Relaxed structures: ZrAs2O6F2

Hydrostatic pressure was applied to ZrAs2O6F2. The atoms and the lattice relaxed at each pressure.

ZrAs2O6F2 (P-3m1), relaxed in LDA (CP2K) (doubtful: it relaxed to a cell whose proportions differ from the given one's by over 8%):
{"group": "P-3m1", "cell": {"a": 5.658, "c": 5.572}, "sites": [["As", "2d", "1/3", "2/3", 0.2847], ["F", "2d", "1/3", "2/3", 0.5914], ["O", "6i", 0.1691, 0.3383, 0.214], ["Zr", "1a", 0, 0, 0]]}

ZrAs2O6F2 (P-3m1), at 2 GPa, relaxed in HSE06+D3 (VASP) (doubtful: two programs disagree under rVV10):
{"group": "P-3m1", "cell": {"a": 5.7, "c": 5.413}, "sites": [["As", "2d", "1/3", "2/3", 0.2892], ["F", "2d", "1/3", "2/3", 0.6044], ["O", "6i", 0.171, 0.342, 0.2166], ["Zr", "1a", 0, 0, 0]]}

ZrAs2O6F2 (P-3m1), at 2 GPa, relaxed in rVV10 (our DFT code) (doubtful: it relaxed to a cell whose proportions differ from the given one's by over 8%):
{"group": "P-3m1", "cell": {"a": 5.793, "c": 5.051}, "sites": [["As", "2d", "1/3", "2/3", 0.3089], ["F", "2d", "1/3", "2/3", 0.6551], ["O", "6i", 0.1703, 0.3406, 0.2351], ["Zr", "1a", 0, 0, 0]]}

ZrAs2O6F2 (P-3m1), at 2 GPa, relaxed in r2SCAN+D3(BJ) (our DFT code) (doubtful: two programs disagree under rVV10):
{"group": "P-3m1", "cell": {"a": 5.72, "c": 5.046}, "sites": [["As", "2d", "1/3", "2/3", 0.3068], ["F", "2d", "1/3", "2/3", 0.6448], ["O", "6i", 0.1715, 0.343, 0.2317], ["Zr", "1a", 0, 0, 0]]}

ZrAs2O6F2 (P-3m1), at 2 GPa, relaxed in LDA (CP2K) (doubtful: it relaxed to a cell whose proportions differ from the given one's by over 8%):
{"group": "P-3m1", "cell": {"a": 5.689, "c": 4.867}, "sites": [["As", "2d", "1/3", "2/3", 0.3153], ["F", "2d", "1/3", "2/3", 0.6678], ["O", "6i", 0.1697, 0.3394, 0.2397], ["Zr", "1a", 0, 0, 0]]}

ZrAs2O6F2 (P-3m1), at 4 GPa, relaxed in HSE06+D3 (VASP) (doubtful: two programs disagree under rVV10):
{"group": "P-3m1", "cell": {"a": 5.714, "c": 5.001}, "sites": [["As", "2d", "1/3", "2/3", 0.3069], ["F", "2d", "1/3", "2/3", 0.6484], ["O", "6i", 0.1713, 0.3426, 0.2311], ["Zr", "1a", 0, 0, 0]]}

ZrAs2O6F2 (P-3m1), at 4 GPa, relaxed in rVV10 (our DFT code) (doubtful: two programs disagree under rVV10):
{"group": "P-3m1", "cell": {"a": 5.785, "c": 4.837}, "sites": [["As", "2d", "1/3", "2/3", 0.3197], ["F", "2d", "1/3", "2/3", 0.682], ["O", "6i", 0.1703, 0.3406, 0.2437], ["Zr", "1a", 0, 0, 0]]}

ZrAs2O6F2 (P-3m1), at 4 GPa, relaxed in r2SCAN+D3(BJ) (our DFT code) (doubtful: two programs disagree under rVV10):
{"group": "P-3m1", "cell": {"a": 5.715, "c": 4.817}, "sites": [["As", "2d", "1/3", "2/3", 0.3183], ["F", "2d", "1/3", "2/3", 0.6728], ["O", "6i", 0.1716, 0.3432, 0.2407], ["Zr", "1a", 0, 0, 0]]}

ZrAs2O6F2 (P-3m1), at 4 GPa, relaxed in LDA (CP2K):
{"group": "P-3m1", "cell": {"a": 5.681, "c": 4.695}, "sites": [["As", "2d", "1/3", "2/3", 0.3243], ["F", "2d", "1/3", "2/3", 0.6903], ["O", "6i", 0.1698, 0.3395, 0.247], ["Zr", "1a", 0, 0, 0]]}

ZrAs2O6F2 (P-3m1), at 6 GPa, relaxed in HSE06+D3 (VASP) (doubtful: two programs disagree under rVV10):
{"group": "P-3m1", "cell": {"a": 5.709, "c": 4.808}, "sites": [["As", "2d", "1/3", "2/3", 0.3163], ["F", "2d", "1/3", "2/3", 0.6719], ["O", "6i", 0.1713, 0.3426, 0.2387], ["Zr", "1a", 0, 0, 0]]}

ZrAs2O6F2 (P-3m1), at 6 GPa, relaxed in rVV10 (our DFT code) (doubtful: two programs disagree under rVV10):
{"group": "P-3m1", "cell": {"a": 5.773, "c": 4.722}, "sites": [["As", "2d", "1/3", "2/3", 0.3254], ["F", "2d", "1/3", "2/3", 0.6965], ["O", "6i", 0.1703, 0.3405, 0.2486], ["Zr", "1a", 0, 0, 0]]}

ZrAs2O6F2 (P-3m1), at 6 GPa, relaxed in r2SCAN+D3(BJ) (our DFT code) (doubtful: two programs disagree under rVV10):
{"group": "P-3m1", "cell": {"a": 5.703, "c": 4.696}, "sites": [["As", "2d", "1/3", "2/3", 0.3251], ["F", "2d", "1/3", "2/3", 0.6889], ["O", "6i", 0.1715, 0.3431, 0.2459], ["Zr", "1a", 0, 0, 0]]}

ZrAs2O6F2 (P-3m1), at 6 GPa, relaxed in LDA (CP2K):
{"group": "P-3m1", "cell": {"a": 5.668, "c": 4.595}, "sites": [["As", "2d", "1/3", "2/3", 0.3298], ["F", "2d", "1/3", "2/3", 0.7041], ["O", "6i", 0.1697, 0.3394, 0.2513], ["Zr", "1a", 0, 0, 0]]}

ZrAs2O6F2 (P-3m1), at 8 GPa, relaxed in HSE06+D3 (VASP) (doubtful: two programs disagree under rVV10):
{"group": "P-3m1", "cell": {"a": 5.699, "c": 4.689}, "sites": [["As", "2d", "1/3", "2/3", 0.3228], ["F", "2d", "1/3", "2/3", 0.6876], ["O", "6i", 0.1713, 0.3425, 0.2438], ["Zr", "1a", 0, 0, 0]]}

ZrAs2O6F2 (P-3m1), at 8 GPa, relaxed in rVV10 (our DFT code) (doubtful: two programs disagree under rVV10):
{"group": "P-3m1", "cell": {"a": 5.758, "c": 4.639}, "sites": [["As", "2d", "1/3", "2/3", 0.3301], ["F", "2d", "1/3", "2/3", 0.7078], ["O", "6i", 0.1702, 0.3403, 0.2522], ["Zr", "1a", 0, 0, 0]]}

ZrAs2O6F2 (P-3m1), at 8 GPa, relaxed in r2SCAN+D3(BJ) (our DFT code) (doubtful: two programs disagree under rVV10):
{"group": "P-3m1", "cell": {"a": 5.69, "c": 4.61}, "sites": [["As", "2d", "1/3", "2/3", 0.33], ["F", "2d", "1/3", "2/3", 0.7007], ["O", "6i", 0.1714, 0.3429, 0.2496], ["Zr", "1a", 0, 0, 0]]}

ZrAs2O6F2 (P-3m1), at 8 GPa, relaxed in LDA (SIESTA):
{"group": "P-3m1", "cell": {"a": 5.684, "c": 4.49}, "sites": [["As", "2d", "1/3", "2/3", 0.3352], ["F", "2d", "1/3", "2/3", 0.7258], ["O", "6i", 0.1687, 0.3374, 0.2577], ["Zr", "1a", 0, 0, 0]]}
